Relaxed structures: Fddd Ag2SO4(011) on P31c Ge3N4(10-10)

1 cell of Ag2SO4(011) on 1 of Ge3N4(10-10), with [100] along [0001]; the film is strained by +2.8% and +1.4% in the plane and −4.2% along its normal. The learned potential PET-MAD placed the film on the substrate, for up to three pairs of terminations. DFT then relaxed up to 6 Å on each side of the interface, with the rest of the substrate held and the rest of the film rigid, and the same atoms of each slab alone.

The interface (20 Ag, 36 Ge, 48 N, 40 O and 10 S atoms), relaxed in r2SCAN+rVV10:
154
Lattice="5.9356 0 0 0 8.2073 0 0 0 53.76" pbc="T T F"
Ge 5.858 0.799 7.266
N 1.714 1.063 7.412
N 2.252 4.078 7.622
N 0.108 7.285 7.848
N 4.511 1.734 7.897
Ge 2.747 2.467 7.961
N 3.145 6.63 8.239
Ge 1.814 7.738 8.508
Ge 2.812 4.948 9.084
Ge 4.748 6.827 9.071
Ge 4.685 1.698 9.809
N 4.598 5.161 9.796
N 3.068 2.528 9.911
N 1.698 0.004 10.283
N 0.208 2.604 10.318
N 4.726 8.18 10.317
N 1.564 5.278 10.46
Ge 5.91 4.372 10.797
Ge 1.727 1.727 10.863
Ge 1.751 6.816 11.445
Ge 4.731 7.851 12.09
N 0.26 6.886 12.507
N 3.227 6.915 12.524
N 5.563 4.104 12.621
N 1.616 1.777 12.693
N 4.583 1.226 13.011
Ge 5.935 2.436 13.301
Ge 5.935 5.526 13.725
Ge 2.967 1.423 13.886
Ge 2.967 6.54 14.31
N 1.616 5.329 14.6
N 4.583 5.88 14.918
N 2.595 0 14.99
N 0.26 2.811 15.088
N 3.227 2.782 15.104
Ge 1.762 3.767 15.559
Ge 4.73 2.712 16.168
Ge 2.967 0.245 16.774
Ge 4.73 5.831 16.75
N 4.583 1.101 17.041
N 3.227 6.717 17.343
N 1.767 4.104 17.359
N 4.735 4.104 17.359
N 0.26 6.717 17.376
N 1.616 1.101 17.678
Ge 5.935 0.245 17.945
Ge 1.762 5.831 17.969
Ge 1.762 2.712 18.551
Ge 4.73 3.767 19.16
N 0.26 2.782 19.615
N 3.227 2.811 19.631
N 5.563 0 19.729
N 1.616 5.88 19.801
N 4.583 5.329 20.119
Ge 5.935 6.54 20.409
Ge 5.935 1.423 20.833
Ge 2.967 5.526 20.994
Ge 2.967 2.436 21.418
N 1.616 1.226 21.708
N 4.583 1.777 22.026
N 2.595 4.104 22.098
N 0.26 6.915 22.195
N 3.227 6.886 22.212
Ge 1.762 7.867 22.648
Ge 4.73 6.834 23.282
Ge 4.731 1.772 23.862
Ge 2.989 4.358 23.886
N 4.583 5.247 24.23
N 1.73 0.005 24.423
N 4.711 0.038 24.437
N 3.209 2.619 24.445
N 0.209 2.716 24.527
Ge 1.693 1.75 24.953
N 1.73 5.133 24.994
Ge 5.914 4.476 25.309
Ge 1.696 6.854 25.693
Ge 4.772 7.743 26.205
N 0.137 6.609 26.545
N 1.593 1.743 26.823
N 3.065 7.261 26.858
N 5.405 3.974 27.027
Ag 3.225 4.418 27.131
N 4.64 1.032 27.341
Ge 5.894 2.325 27.445
Ge 2.87 0.732 27.609
Ag 5.583 5.705 28.612
O 1.971 4.937 28.997
O 0.462 2.291 29.335
O 2.498 0.878 29.405
O 0.306 8.124 29.923
S 1.109 1.117 30.047
O 3.682 6.34 30.046
S 2.77 5.18 30.218
O 3.559 3.956 30.546
Ag 5.75 4.242 31.177
O 1.813 5.441 31.348
Ag 4.157 0.016 31.405
O 1.407 1.503 31.408
Ag 1.123 7.293 32.609
O 4.734 1.977 32.675
Ag 2.663 3.105 32.726
O 4.974 6.103 32.69
O 0.493 3.336 33.757
O 3.27 7.436 33.754
S 5.59 2.116 33.892
S 4.109 6.218 33.89
O 0.501 0.901 34.024
O 3.266 5.002 34.025
O 4.739 2.22 35.103
O 4.96 6.324 35.102
Ag 2.638 0.996 35.204
Ag 1.128 5.102 35.206
Ag 5.603 0.005 36.362
Ag 4.096 4.109 36.366
O 1.992 2.882 36.469
O 1.775 6.987 36.47
O 3.461 0.109 37.547
O 0.302 4.209 37.544
S 1.141 2.991 37.68
S 2.623 7.097 37.682
O 0.299 1.775 37.814
O 3.468 5.881 37.814
O 1.992 3.097 38.892
O 1.771 7.201 38.893
Ag 4.096 1.875 38.996
Ag 5.606 5.976 38.994
Ag 1.128 0.882 40.156
Ag 2.635 4.986 40.152
O 4.743 3.761 40.26
O 4.959 7.863 40.259
O 3.27 0.982 41.333
O 0.493 5.089 41.336
S 5.59 3.87 41.472
S 4.109 7.971 41.47
O 0.501 2.655 41.604
O 3.266 6.755 41.604
O 4.735 3.982 42.684
O 4.963 8.085 42.683
Ag 2.681 2.654 42.896
Ag 1.081 6.764 42.896
Ag 5.792 1.767 43.917
Ag 3.872 5.867 43.916
O 1.984 0.38 44.077
O 1.755 4.462 44.078
O 0.136 5.843 45.227
O 3.6 1.734 45.262
S 2.726 0.538 45.37
S 1.002 4.641 45.361
O 0.113 3.454 45.581
O 3.603 7.548 45.583
Ag 3.952 4.008 46.095
Ag 5.705 8.104 46.087
O 1.773 0.686 46.482
O 1.944 4.798 46.48

The strained slab of Fddd Ag2SO4(011) alone (20 Ag, 40 O and 10 S atoms), relaxed in r2SCAN+rVV10:
70
Lattice="5.9356 0 0 0 8.2073 0 0 0 30.72" pbc="T T F"
O 2.028 1.244 6.562
O 1.879 5.349 6.566
Ag 4.037 2.038 6.961
Ag 5.807 6.143 6.964
O 0.209 2.582 7.49
O 3.699 6.685 7.492
S 1.099 1.393 7.695
S 2.809 5.495 7.697
O 0.238 0.187 7.829
O 3.67 4.289 7.83
O 1.868 1.564 8.971
O 2.044 5.665 8.975
Ag 3.993 0.158 9.132
Ag 5.854 4.259 9.131
Ag 2.757 3.386 10.148
Ag 1.164 7.494 10.147
O 4.816 2.052 10.356
O 5.047 6.154 10.354
O 0.575 3.388 11.435
O 3.351 7.489 11.432
S 5.672 2.169 11.571
S 4.19 6.27 11.569
O 0.582 0.953 11.703
O 3.348 5.054 11.703
O 4.821 2.273 12.782
O 5.041 6.376 12.781
Ag 2.72 1.049 12.883
Ag 1.209 5.154 12.885
Ag 5.685 0.058 14.041
Ag 4.177 4.161 14.045
O 2.073 2.935 14.148
O 1.857 7.04 14.149
O 3.543 0.162 15.225
O 0.384 4.262 15.222
S 1.222 3.044 15.359
S 2.704 7.15 15.361
O 0.38 1.828 15.493
O 3.55 5.934 15.493
O 2.073 3.15 16.571
O 1.853 7.254 16.572
Ag 4.177 1.928 16.675
Ag 5.687 6.029 16.673
Ag 1.21 0.935 17.835
Ag 2.717 5.038 17.831
O 4.824 3.814 17.939
O 5.041 7.916 17.938
O 3.351 1.035 19.012
O 0.575 5.142 19.015
S 4.19 8.024 19.149
S 5.672 3.923 19.151
O 0.582 2.707 19.283
O 3.348 6.808 19.283
O 4.817 4.035 20.363
O 5.044 8.138 20.362
Ag 2.762 2.706 20.575
Ag 1.163 6.817 20.575
Ag 5.874 1.82 21.596
Ag 3.953 5.92 21.595
O 2.066 0.432 21.756
O 1.836 4.515 21.757
O 3.682 1.786 22.941
O 0.218 5.895 22.905
S 2.807 0.591 23.049
S 1.083 4.694 23.04
O 0.194 3.507 23.26
O 3.684 7.601 23.262
Ag 4.033 4.061 23.774
Ag 5.787 8.156 23.766
O 1.854 0.739 24.161
O 2.026 4.851 24.159
